Relaxed surfaces of Sr21Bi8Br18 (Fm-3m)

Miller indices refer to the conventional cell with roughly a = 19.6 Å. A slab's termination, or an adsorbate's site, needn't be the most stable one. Unless it was free, the lattice is the bulk crystal's, which may come from another functional.

A (100) slab (16 Bi, 36 Br and 42 Sr atoms), relaxed in r2SCAN with the first 30 atoms held:
94
Lattice="13.9913 0 0 0 13.9913 0 0 0 32.1203" pbc="T T F"
Br 2.412 2.412 14.182
Br 11.579 2.412 14.182
Br 2.412 11.579 14.182
Br 11.579 11.579 14.182
Sr 4.659 0 14.299
Sr 9.332 0 14.299
Bi 6.996 2.403 14.346
Sr 4.634 4.634 14.254
Sr 9.357 4.634 14.254
Sr 0 4.659 14.299
Bi 2.403 6.996 14.346
Bi 11.588 6.996 14.346
Sr 0 9.332 14.299
Sr 4.634 9.357 14.254
Sr 9.357 9.357 14.254
Bi 6.996 11.588 14.346
Br 6.996 6.996 14.527
Br 4.824 0 17.593
Br 9.167 0 17.593
Sr 6.996 2.273 17.593
Br 0 4.824 17.593
Br 4.827 4.827 17.593
Br 9.164 4.827 17.593
Sr 2.273 6.996 17.593
Sr 6.996 6.996 17.593
Sr 11.718 6.996 17.593
Br 0 9.167 17.593
Br 4.827 9.164 17.593
Br 9.164 9.164 17.593
Sr 6.996 11.718 17.593
Br 6.996 2.001 7.629
Br 2.128 2.128 7.585
Br 11.863 2.128 7.585
Br 2.001 6.996 7.629
Br 11.99 6.996 7.629
Br 2.128 11.863 7.585
Br 11.863 11.863 7.585
Br 6.996 11.99 7.629
Sr 4.695 0 7.798
Sr 9.296 0 7.798
Sr 0 4.695 7.798
Sr 0 9.296 7.798
Sr 0 0 7.944
Br 0 0 10.942
Bi 4.581 0 10.923
Bi 9.411 0 10.923
Bi 0 4.581 10.923
Bi 0 9.411 10.923
Sr 6.996 2.358 11.014
Sr 2.358 6.996 11.014
Sr 11.633 6.996 11.014
Sr 6.996 11.633 11.014
Sr 2.378 2.378 11.089
Sr 11.613 2.378 11.089
Br 4.581 4.581 11.059
Br 9.41 4.581 11.059
Br 4.581 9.41 11.059
Br 9.41 9.41 11.059
Sr 2.378 11.613 11.089
Sr 11.613 11.613 11.089
Br 6.996 6.996 20.642
Bi 6.996 2.407 20.796
Bi 2.407 6.996 20.796
Bi 11.585 6.996 20.796
Bi 6.996 11.585 20.796
Br 2.42 2.42 20.977
Br 11.572 2.42 20.977
Sr 4.628 4.628 21.022
Sr 9.363 4.628 21.022
Sr 4.628 9.363 21.022
Sr 9.363 9.363 21.022
Br 2.42 11.572 20.977
Br 11.572 11.572 20.977
Sr 4.645 0 21.056
Sr 9.346 0 21.056
Sr 0 4.645 21.056
Sr 0 9.346 21.056
Br 0 0 24.049
Sr 6.996 2.239 24.143
Sr 2.276 2.276 24.132
Sr 11.715 2.276 24.132
Br 4.568 4.568 24.096
Br 9.423 4.568 24.096
Sr 2.239 6.996 24.143
Sr 11.752 6.996 24.143
Br 4.568 9.423 24.096
Br 9.423 9.423 24.096
Sr 2.276 11.715 24.132
Sr 11.715 11.715 24.132
Sr 6.996 11.752 24.143
Bi 4.58 0 24.438
Bi 9.411 0 24.438
Bi 0 4.58 24.438
Bi 0 9.411 24.438

A (100) slab (16 Bi, 36 Br and 42 Sr atoms), relaxed in r2SCAN:
94
Lattice="13.9913 0 0 0 13.9913 0 0 0 32.1157" pbc="T T F"
Bi 6.996 2.364 7.738
Bi 2.364 6.996 7.738
Bi 11.628 6.996 7.738
Bi 6.996 11.628 7.738
Br 2.414 2.414 7.867
Br 11.578 2.414 7.867
Sr 4.573 4.573 7.902
Sr 9.419 4.573 7.902
Sr 4.573 9.419 7.902
Sr 9.419 9.419 7.902
Br 2.414 11.578 7.867
Br 11.578 11.578 7.867
Sr 4.621 0 8.012
Sr 9.37 0 8.012
Sr 0 4.621 8.012
Sr 0 9.37 8.012
Br 6.996 6.996 8.092
Sr 6.996 2.283 11.057
Br 4.824 4.824 11.123
Br 9.167 4.824 11.123
Sr 2.283 6.996 11.057
Sr 6.996 6.996 11.123
Sr 11.708 6.996 11.057
Br 4.824 9.167 11.123
Br 9.167 9.167 11.123
Sr 6.996 11.708 11.057
Br 4.813 0 11.154
Br 9.178 0 11.154
Br 0 4.813 11.154
Br 0 9.178 11.154
Br 6.996 6.996 14.19
Bi 6.996 2.404 14.328
Bi 2.404 6.996 14.328
Bi 11.587 6.996 14.328
Bi 6.996 11.587 14.328
Sr 4.663 0 14.43
Sr 9.329 0 14.43
Sr 0 4.663 14.43
Sr 0 9.329 14.43
Br 2.411 2.411 14.528
Br 11.58 2.411 14.528
Sr 4.633 4.633 14.453
Sr 9.358 4.633 14.453
Sr 4.633 9.358 14.453
Sr 9.358 9.358 14.453
Br 2.411 11.58 14.528
Br 11.58 11.58 14.528
Br 4.585 4.585 17.587
Br 9.406 4.585 17.587
Br 4.585 9.406 17.587
Br 9.406 9.406 17.587
Sr 6.996 2.333 17.686
Sr 2.363 2.363 17.663
Sr 11.629 2.363 17.663
Sr 2.333 6.996 17.686
Sr 11.658 6.996 17.686
Sr 2.363 11.629 17.663
Sr 11.629 11.629 17.663
Sr 6.996 11.658 17.686
Bi 4.592 0 17.787
Bi 9.399 0 17.787
Bi 0 4.592 17.787
Bi 0 9.399 17.787
Br 0 0 17.925
Sr 0 0 20.993
Br 2.171 2.171 20.992
Br 6.996 2.183 20.962
Br 11.82 2.171 20.992
Br 2.183 6.996 20.962
Br 11.808 6.996 20.962
Br 2.171 11.82 20.992
Br 6.996 11.808 20.962
Br 11.82 11.82 20.992
Sr 4.712 0 21.059
Sr 9.279 0 21.059
Sr 0 4.712 21.059
Sr 0 9.279 21.059
Br 0 0 24.023
Sr 6.996 2.375 24.103
Sr 2.375 6.996 24.103
Sr 11.616 6.996 24.103
Sr 6.996 11.616 24.103
Sr 2.423 2.423 24.214
Sr 11.568 2.423 24.214
Br 4.582 4.582 24.249
Br 9.409 4.582 24.249
Br 4.582 9.409 24.249
Br 9.409 9.409 24.249
Sr 2.423 11.568 24.214
Sr 11.568 11.568 24.214
Bi 4.632 0 24.378
Bi 9.359 0 24.378
Bi 0 4.632 24.378
Bi 0 9.359 24.378

A (311) slab (16 Bi, 36 Br and 42 Sr atoms), relaxed in r2SCAN with the first 40 atoms held:
94
Lattice="13.9913 0 0 -6.9956 23.2019 0 0 0 29.2733" pbc="T T F"
Br 6.996 13.457 12.412
Bi -2.403 13.38 12.576
Bi 2.403 13.38 12.576
Br -4.824 21.093 12.621
Br 4.824 21.093 12.621
Bi 4.593 5.603 12.667
Bi 9.399 5.603 12.667
Br 0 5.526 12.831
Sr 6.996 7.737 13.621
Sr 2.361 7.778 13.591
Sr 11.63 7.778 13.591
Sr 0 15.474 13.615
Sr 6.996 23.149 13.591
Sr -4.634 15.477 13.666
Sr 4.634 15.477 13.666
Br 4.584 9.819 14.473
Br 9.408 9.819 14.473
Bi 6.996 17.534 14.534
Bi 0 9.757 14.625
Br 2.168 2.257 14.68
Br 6.996 2.254 14.679
Br 11.823 2.257 14.68
Br -2.412 17.456 14.679
Br 2.412 17.456 14.679
Sr 0 4.219 15.604
Sr 4.722 4.219 15.604
Sr 9.269 4.219 15.604
Sr -2.337 11.951 15.607
Sr 2.337 11.951 15.607
Sr -4.659 19.688 15.601
Sr 4.659 19.688 15.601
Br 2.168 6.18 16.529
Br 6.996 6.183 16.53
Br 11.823 6.18 16.529
Br 4.584 14.183 16.53
Br 9.408 14.183 16.53
Bi 6.996 21.881 16.584
Bi 0 14.105 16.675
Br -2.412 21.82 16.736
Br 2.412 21.82 16.736
Sr 4.405 2.956 8.184
Sr 9.587 2.956 8.184
Bi 6.996 4.779 8.251
Br 2.477 5.071 8.822
Br 11.514 5.071 8.822
Br 0 13.144 8.788
Br 4.612 13.152 8.761
Br 9.38 13.152 8.761
Sr 4.793 6.983 9.707
Sr 9.198 6.983 9.707
Sr 6.996 14.677 9.689
Sr -2.308 14.874 9.808
Sr 2.308 14.874 9.808
Bi 6.996 9.283 10.487
Bi 0 1.336 10.57
Br 0 16.738 10.629
Br -4.911 16.783 10.551
Br 4.911 16.783 10.551
Br 4.675 1.597 10.756
Br 9.316 1.597 10.756
Br -2.368 9.188 10.776
Br 2.368 9.188 10.776
Sr 4.647 11.198 11.509
Sr 9.345 11.198 11.509
Sr 2.222 3.43 11.57
Sr 11.77 3.43 11.57
Sr 6.996 3.528 11.598
Sr 0 11.265 11.555
Sr 6.996 19.184 11.779
Sr 0 8.27 17.384
Sr 2.28 0.755 17.542
Sr 11.711 0.755 17.542
Sr -2.364 16.297 17.476
Sr 2.364 16.297 17.476
Sr 6.996 0.707 17.626
Sr 6.996 16.277 17.561
Br 0 2.752 18.23
Br 0 18.283 18.423
Br -2.086 10.266 18.607
Br 2.086 10.266 18.607
Bi 4.501 2.937 18.682
Bi 9.49 2.937 18.682
Bi -4.58 18.122 18.836
Bi 4.58 18.122 18.836
Sr 6.996 4.78 19.224
Sr 0 12.234 19.18
Sr -2.29 20.285 19.389
Sr 2.29 20.285 19.389
Sr 6.996 20.264 19.411
Br -4.607 22.376 20.391
Br 4.607 22.376 20.391
Bi 0 22.179 20.876
Sr 4.599 1.033 21.202
Sr 9.392 1.033 21.202

A (210) slab (24 Bi, 54 Br and 63 Sr atoms), relaxed in r2SCAN with the first 100 atoms held:
141
Lattice="19.7866 0 0 -9.8933 22.1221 0 0 0 33.1651" pbc="T T F"
Sr 3.294 1.473 12.12
Bi 6.646 1.452 12.057
Bi 13.141 1.452 12.057
Sr 16.492 1.473 12.12
Br -3.066 8.849 12.124
Sr 0 8.849 12.124
Br 3.066 8.849 12.124
Sr 9.893 1.493 12.18
Br 0 1.526 12.277
Br 0 11.591 13.496
Br -3.411 19.223 13.498
Br 3.411 19.223 13.498
Br 9.893 4.272 13.65
Sr 0 4.369 13.618
Sr 6.599 4.429 13.598
Sr 13.188 4.429 13.598
Bi 3.248 4.492 13.577
Bi 16.539 4.492 13.577
Sr -3.339 11.836 13.618
Sr 3.339 11.836 13.618
Br 6.482 11.9 13.65
Br 13.304 11.9 13.65
Sr -6.554 19.191 13.562
Sr 6.554 19.191 13.562
Br 9.893 19.069 13.806
Br 0 7.478 14.867
Br 9.893 0.152 15.023
Br -3.411 14.647 15.023
Br 3.411 14.647 15.023
Sr 0 0.056 15.055
Sr 3.339 7.355 15.111
Sr 16.447 7.355 15.111
Sr -6.554 14.711 15.055
Sr 6.554 14.711 15.055
Bi -6.646 22.055 15.097
Sr -3.294 22.118 15.076
Sr 3.294 22.118 15.076
Bi 6.646 22.055 15.097
Br 6.482 7.323 15.175
Br 13.304 7.323 15.175
Br 9.893 14.955 15.178
Br 0 2.899 16.397
Sr 9.893 2.931 16.493
Bi -3.248 10.301 16.481
Bi 3.248 10.301 16.481
Sr 6.599 10.322 16.544
Sr 13.188 10.322 16.544
Br -6.827 17.698 16.549
Br 6.827 17.698 16.549
Sr 9.893 17.698 16.549
Sr 3.294 2.951 16.553
Bi 6.646 2.972 16.616
Bi 13.141 2.972 16.616
Sr 16.492 2.951 16.553
Sr 0 10.342 16.605
Br 9.893 10.374 16.701
Br 3.411 5.95 17.922
Br 16.375 5.95 17.922
Br 9.893 20.44 17.92
Sr 6.554 5.918 17.987
Sr 13.233 5.918 17.987
Sr 9.893 13.218 18.042
Sr -3.294 13.278 18.022
Sr 3.294 13.278 18.022
Bi 6.646 13.341 18.001
Bi 13.141 13.341 18.001
Sr -6.554 20.684 18.042
Sr 6.554 20.684 18.042
Br 0 13.121 18.074
Br -3.411 20.749 18.074
Br 3.411 20.749 18.074
Br 9.893 5.796 18.231
Br 9.893 16.326 19.291
Br 3.411 1.373 19.448
Br 16.375 1.373 19.448
Br 0 9.001 19.448
Sr 6.554 1.438 19.48
Sr 13.233 1.438 19.48
Sr -3.294 8.844 19.5
Sr 3.294 8.844 19.5
Bi 6.646 8.781 19.521
Bi 13.141 8.781 19.521
Sr 9.893 8.905 19.48
Sr -6.554 16.204 19.536
Sr 6.554 16.204 19.536
Br 9.893 1.682 19.602
Br -3.411 16.172 19.6
Br 3.411 16.172 19.6
Br 9.893 11.748 20.821
Sr 0 11.78 20.918
Bi -6.646 19.15 20.906
Bi 6.646 19.15 20.906
Bi -3.248 11.821 21.041
Bi 3.248 11.821 21.041
Sr 6.599 11.8 20.978
Sr 13.188 11.8 20.978
Sr -3.294 19.171 20.969
Sr 3.294 19.171 20.969
Sr 9.893 19.191 21.029
Br 0 19.223 21.125
Sr 0 22.083 7.778
Br 6.9 0 7.952
Br 12.887 0 7.952
Br 9.893 2.742 9.041
Br 3.525 3.166 9.236
Br 16.261 3.166 9.236
Sr 6.583 2.877 9.268
Sr 13.203 2.877 9.268
Br 6.373 5.687 10.476
Br 13.414 5.687 10.476
Br 0 20.688 10.498
Br 0 6.268 10.584
Sr 3.353 5.814 10.745
Sr 16.433 5.814 10.745
Br -6.301 20.499 10.817
Br 6.301 20.499 10.817
Sr -3.263 20.681 10.815
Sr 3.263 20.681 10.815
Br -6.48 14.772 22.297
Br 6.48 14.772 22.297
Sr 0 22.103 22.315
Bi 6.636 0.233 22.43
Bi 13.151 0.233 22.43
Br 0 14.727 22.377
Sr -3.193 14.766 22.351
Sr 3.193 14.766 22.351
Br 9.893 21.97 22.451
Sr -6.53 22.006 22.569
Sr 6.53 22.006 22.569
Sr 0 17.659 23.799
Br 9.893 17.734 23.779
Sr -6.53 17.734 23.909
Sr 6.53 17.734 23.909
Bi -3.246 17.513 24.032
Bi 3.246 17.513 24.032
Sr -3.348 20.561 25.145
Br 0 20.574 25.134
Sr 3.348 20.561 25.145
Sr 9.893 20.508 25.25
Bi -6.656 20.623 25.606
Bi 6.656 20.623 25.606

A (110) slab (16 Bi, 36 Br and 42 Sr atoms), relaxed in r2SCAN with the first 63 atoms held:
94
Lattice="13.9913 0 0 0 19.7866 0 0 0 31.7942" pbc="T T F"
Sr 4.634 3.339 12.334
Sr 9.357 3.339 12.334
Br 4.584 6.482 12.284
Br 9.408 6.482 12.284
Bi 0 6.646 12.293
Bi 0 13.141 12.293
Br 4.584 13.304 12.284
Br 9.408 13.304 12.284
Sr 4.634 16.447 12.334
Sr 9.357 16.447 12.334
Sr 0 3.294 12.359
Sr 0 9.893 12.422
Sr 0 16.492 12.359
Br 0 0 12.524
Br 4.827 0 12.527
Br 9.164 0 12.527
Sr 2.273 0 14.696
Sr 6.996 0 14.696
Sr 11.718 0 14.696
Br 6.996 3.066 14.696
Bi 2.403 3.248 14.696
Bi 11.588 3.248 14.696
Sr 2.337 6.599 14.696
Sr 11.655 6.599 14.696
Br 2.171 9.893 14.696
Br 11.82 9.893 14.696
Sr 2.337 13.188 14.696
Sr 11.655 13.188 14.696
Bi 2.403 16.539 14.696
Bi 11.588 16.539 14.696
Br 6.996 16.72 14.696
Br 0 0 16.867
Br 4.827 0 16.864
Br 9.164 0 16.864
Sr 0 3.294 17.032
Sr 0 9.893 16.969
Sr 0 16.492 17.032
Sr 4.634 3.339 17.057
Sr 9.357 3.339 17.057
Br 4.584 6.482 17.108
Br 9.408 6.482 17.108
Bi 0 6.646 17.099
Bi 0 13.141 17.099
Br 4.584 13.304 17.108
Br 9.408 13.304 17.108
Sr 4.634 16.447 17.057
Sr 9.357 16.447 17.057
Bi 6.996 3.248 19.288
Br 2.412 3.411 19.279
Br 11.579 3.411 19.279
Sr 2.361 6.554 19.33
Sr 11.63 6.554 19.33
Sr 2.361 13.233 19.33
Sr 11.63 13.233 19.33
Br 2.412 16.375 19.279
Br 11.579 16.375 19.279
Bi 6.996 16.539 19.288
Sr 6.996 0 19.418
Sr 6.996 6.599 19.355
Sr 6.996 13.188 19.355
Br 2.168 9.893 19.523
Br 6.996 9.893 19.52
Br 11.823 9.893 19.523
Sr 0 9.893 7.946
Br 0 6.93 7.95
Br 0 12.857 7.95
Br 2.3 9.893 9.865
Br 11.692 9.893 9.865
Br 2.539 3.589 10.127
Br 11.452 3.589 10.127
Br 2.539 16.198 10.127
Br 11.452 16.198 10.127
Sr 2.34 6.605 10.202
Sr 11.652 6.605 10.202
Sr 2.34 13.181 10.202
Sr 11.652 13.181 10.202
Br 4.781 0 21.608
Br 9.21 0 21.608
Sr 4.636 9.893 21.555
Sr 9.355 9.893 21.555
Bi 4.455 6.637 21.738
Bi 9.536 6.637 21.738
Bi 4.455 13.15 21.738
Bi 9.536 13.15 21.738
Sr 4.768 3.359 21.75
Sr 9.223 3.359 21.75
Sr 4.768 16.428 21.75
Sr 9.223 16.428 21.75
Br 6.996 9.893 23.739
Sr 6.996 6.543 23.764
Sr 6.996 13.244 23.764
Sr 6.996 0 23.854
Bi 6.996 3.234 24.23
Bi 6.996 16.553 24.23
